Relaxed structures: I4/mmm Pt2Si(100) on C2/m Gd3BiO3(100)

2 cells of Pt2Si(100) on 1 of Gd3BiO3(100), with [010] along [010]; the film is strained by −0.1% and −1.0% in the plane and +0.8% along its normal. The learned potential PET-MAD placed the film on the substrate, for up to three pairs of terminations. DFT then relaxed up to 6 Å on each side of the interface, with the rest of the substrate held and the rest of the film rigid, and the same atoms of each slab alone.

The interface (8 Bi, 24 Gd, 24 O, 24 Pt and 12 Si atoms), relaxed in r2SCAN+rVV10:
92
Lattice="3.9347 0 0 0 11.7942 0 0 0 48" pbc="T T F"
O 3.933 2.961 7.435
Bi 1.965 8.061 7.65
Gd 3.932 5.14 8.059
Gd 3.93 10.626 8.115
Gd 1.966 2.316 8.242
O 1.965 11.754 8.391
O 1.966 4.477 8.763
O 3.933 5.829 10.16
O 3.934 10.346 10.316
Gd 3.931 7.993 10.468
Gd 1.964 11.494 10.803
Bi 0 2.198 10.929
Gd 1.966 5.072 10.95
O 1.966 7.558 11.533
O 1.967 11.376 13
Gd 1.967 2.103 13.675
Bi 0 4.946 13.659
Gd 1.967 7.511 13.766
Gd 0 10.92 14.041
O 0 8.603 14.13
O 0 1.306 14.464
O 1.967 2.689 15.869
O 1.967 7.186 16.204
Gd 1.967 4.869 16.293
Gd 0 8.278 16.567
Gd 0 1.891 16.658
Bi 1.967 10.843 16.675
O 0 4.413 17.334
O 0 8.219 18.793
Bi 1.967 1.788 19.452
Gd 0 10.74 19.469
Gd 0 4.353 19.559
Gd 1.967 7.762 19.834
O 1.967 5.445 19.923
O 1.967 9.942 20.258
O 0 11.325 21.662
O 0 4.028 21.997
Gd 0 1.711 22.086
Gd 1.967 5.12 22.361
Bi 0 7.685 22.468
Gd 1.967 10.528 22.451
O 1.967 1.255 23.127
O 1.968 5.131 24.625
Bi 0.001 10.425 25.148
O 0.001 2.406 25.335
Gd 1.968 1.308 25.359
Gd 1.969 7.565 25.353
Gd 0.001 4.609 25.563
O 0.001 6.748 26.21
O 1.969 8.124 27.529
O 1.969 0.92 27.625
Gd 1.969 10.387 27.694
Bi 1.968 4.314 28.24
Gd 0.002 7.463 28.428
O 0.002 9.918 28.598
Gd 0.001 1.433 28.781
Si 0.002 10.218 30.321
Pt 1.97 5.853 30.608
Pt 1.97 2.901 30.666
Pt 1.97 11.611 30.688
Si 0.002 4.396 30.769
Pt 1.97 8.851 30.77
Si 1.97 1.367 32.606
Si 1.97 7.336 32.628
Pt 0.002 2.853 32.665
Pt 0.003 5.876 32.664
Pt 0.002 8.814 32.678
Pt 0.002 11.703 32.652
Pt 1.97 2.86 34.619
Si 0.002 4.347 34.622
Pt 1.97 5.838 34.623
Pt 1.97 8.777 34.645
Si 0.002 10.256 34.621
Pt 1.97 11.721 34.632
Si 1.971 1.405 36.618
Pt 0.002 2.89 36.608
Pt 0.003 5.817 36.607
Si 1.971 7.302 36.618
Pt 0.002 8.787 36.608
Pt 0.003 11.715 36.607
Pt 1.969 2.891 38.56
Pt 1.969 5.817 38.562
Pt 1.969 8.788 38.56
Pt 1.969 11.714 38.562
Si 0.003 4.354 38.679
Si 0.003 10.252 38.679
Pt 0 -0.001 40.52
Pt 0.001 2.804 40.514
Pt 0 5.896 40.52
Pt 0.001 8.701 40.514
Si 1.969 1.404 40.6
Si 1.969 7.301 40.6

The strained slab of I4/mmm Pt2Si(100) alone (24 Pt and 12 Si atoms), relaxed in r2SCAN+rVV10:
36
Lattice="3.9347 0 0 0 11.7942 0 0 0 23.04" pbc="T T F"
Si 0.005 4.34 6.488
Si 0.005 10.234 6.488
Pt 1.972 2.975 6.636
Pt 1.972 5.708 6.635
Pt 1.972 8.867 6.635
Pt 1.972 11.599 6.636
Si 1.972 1.39 8.473
Si 1.972 7.287 8.475
Pt 0.005 2.853 8.566
Pt 0.005 5.824 8.567
Pt 0.005 8.75 8.567
Pt 0.005 11.721 8.566
Pt 1.972 2.852 10.524
Si 0.005 4.338 10.513
Pt 1.972 5.825 10.524
Pt 1.972 8.749 10.525
Si 0.005 10.236 10.513
Pt 1.972 11.723 10.524
Si 1.973 1.39 12.515
Pt 0.004 2.875 12.504
Pt 0.005 5.803 12.504
Si 1.973 7.288 12.515
Pt 0.004 8.772 12.504
Pt 0.005 11.7 12.504
Pt 1.971 2.876 14.457
Pt 1.972 5.802 14.459
Pt 1.971 8.773 14.457
Pt 1.972 11.699 14.459
Si 0.005 4.34 14.576
Si 0.005 10.237 14.576
Pt 0.003 2.79 16.411
Pt 0.002 5.882 16.416
Pt 0.003 8.687 16.411
Pt 0.002 11.779 16.416
Si 1.971 1.39 16.497
Si 1.971 7.287 16.497
